Relaxed point defects in Pt8Al (Cmmm)

Each is one defect in a periodic cell, named by the atoms that it adds and removes. Nearby atoms may have rearranged, and its site needn't be the most stable one. Unless it was free, the lattice is the bulk crystal's, which may come from another functional.

One Pt vacancy (Al12Pt95), relaxed in r2SCAN:
107
Lattice="7.8344 0 -3.9082 7.8344 0 7.8165 17.6273 -17.7026 11.7247" pbc="T T T"
Pt 13.696 -5.846 0.009
Pt 11.746 -3.835 0.005
Pt 5.877 -1.922 -0.002
Pt 9.781 -1.917 -0.006
Pt 3.917 -0.004 0
Pt 11.752 -0.007 0.001
Pt 11.742 -5.927 1.968
Pt 5.868 -3.837 1.956
Pt 9.783 -3.826 1.954
Pt 13.706 -3.835 1.955
Al 3.918 -1.965 1.953
Al 7.83 -1.966 1.951
Al 11.749 -1.963 1.952
Pt 9.792 -0.001 1.954
Pt 17.631 -9.862 3.893
Pt 11.699 -7.899 3.904
Pt 15.685 -7.863 3.886
Pt 9.794 -5.835 3.909
Pt 13.72 -5.847 3.901
Pt 7.828 -3.855 3.912
Pt 11.748 -3.848 3.905
Pt 15.666 -3.846 3.904
Pt 5.888 -1.92 3.91
Pt 9.784 -1.92 3.909
Pt 13.711 -1.92 3.908
Pt 11.751 -0.003 3.907
Pt 11.696 -9.83 5.8
Pt 9.794 -7.928 5.81
Pt 13.695 -7.9 5.842
Pt 11.745 -5.93 5.849
Pt 17.628 -11.809 5.862
Pt 15.674 -9.825 5.86
Pt 19.583 -9.824 5.865
Pt 17.627 -7.876 5.863
Pt 7.842 -5.93 5.85
Pt 15.664 -5.917 5.862
Pt 19.589 -5.914 5.863
Pt 9.795 -3.827 5.863
Pt 13.71 -3.838 5.861
Pt 17.624 -3.824 5.862
Al 7.833 -1.963 5.863
Al 11.751 -1.968 5.864
Al 15.665 -1.965 5.863
Pt 9.793 -0.001 5.864
Pt 23.495 -15.769 7.815
Pt 17.628 -13.872 7.798
Pt 21.543 -13.841 7.829
Pt 15.685 -11.85 7.834
Pt 19.569 -11.854 7.835
Pt 13.712 -9.856 7.816
Pt 17.626 -9.861 7.83
Pt 21.552 -9.855 7.819
Pt 11.738 -7.865 7.8
Pt 15.681 -7.863 7.834
Pt 19.568 -7.861 7.839
Pt 13.709 -5.862 7.817
Pt 9.796 -5.828 7.818
Pt 17.626 -5.826 7.815
Pt 15.659 -3.853 7.818
Pt 11.751 -3.849 7.815
Pt 9.785 -1.918 7.82
Pt 23.559 -9.833 9.714
Pt 23.504 -17.699 9.768
Al 17.627 -15.729 9.771
Al 21.545 -15.73 9.772
Al 25.467 -15.729 9.772
Pt 15.684 -13.847 9.776
Pt 19.569 -13.846 9.774
Pt 23.527 -13.85 9.766
Pt 13.721 -11.782 9.785
Pt 21.546 -11.77 9.77
Pt 17.628 -11.741 9.829
Pt 15.726 -9.828 9.832
Pt 19.531 -9.83 9.828
Pt 13.725 -7.898 9.791
Pt 17.627 -7.926 9.824
Pt 21.544 -7.913 9.771
Pt 15.675 -5.93 9.785
Pt 17.627 -17.686 11.725
Pt 25.46 -17.685 11.728
Pt 19.597 -15.768 11.725
Pt 23.492 -15.776 11.718
Pt 27.443 -15.773 11.718
Pt 25.47 -13.872 11.744
Pt 17.631 -13.837 11.724
Pt 21.555 -13.841 11.711
Pt 23.523 -11.856 11.706
Pt 15.708 -11.823 11.726
Pt 19.546 -11.82 11.721
Pt 27.406 -11.85 11.708
Pt 21.541 -9.858 11.721
Pt 15.722 -7.897 11.731
Pt 17.627 -11.744 13.619
Pt 19.584 -17.696 13.677
Pt 23.502 -17.7 13.68
Al 21.542 -15.731 13.679
Al 25.464 -15.721 13.679
Al 29.383 -15.732 13.68
Pt 23.489 -13.869 13.677
Pt 27.442 -13.867 13.68
Pt 19.578 -13.845 13.672
Pt 21.536 -11.783 13.663
Pt 25.462 -17.682 15.63
Pt 23.485 -15.773 15.642
Pt 27.435 -15.775 15.642
Pt 21.548 -13.822 15.633
Pt 23.505 -17.699 17.589
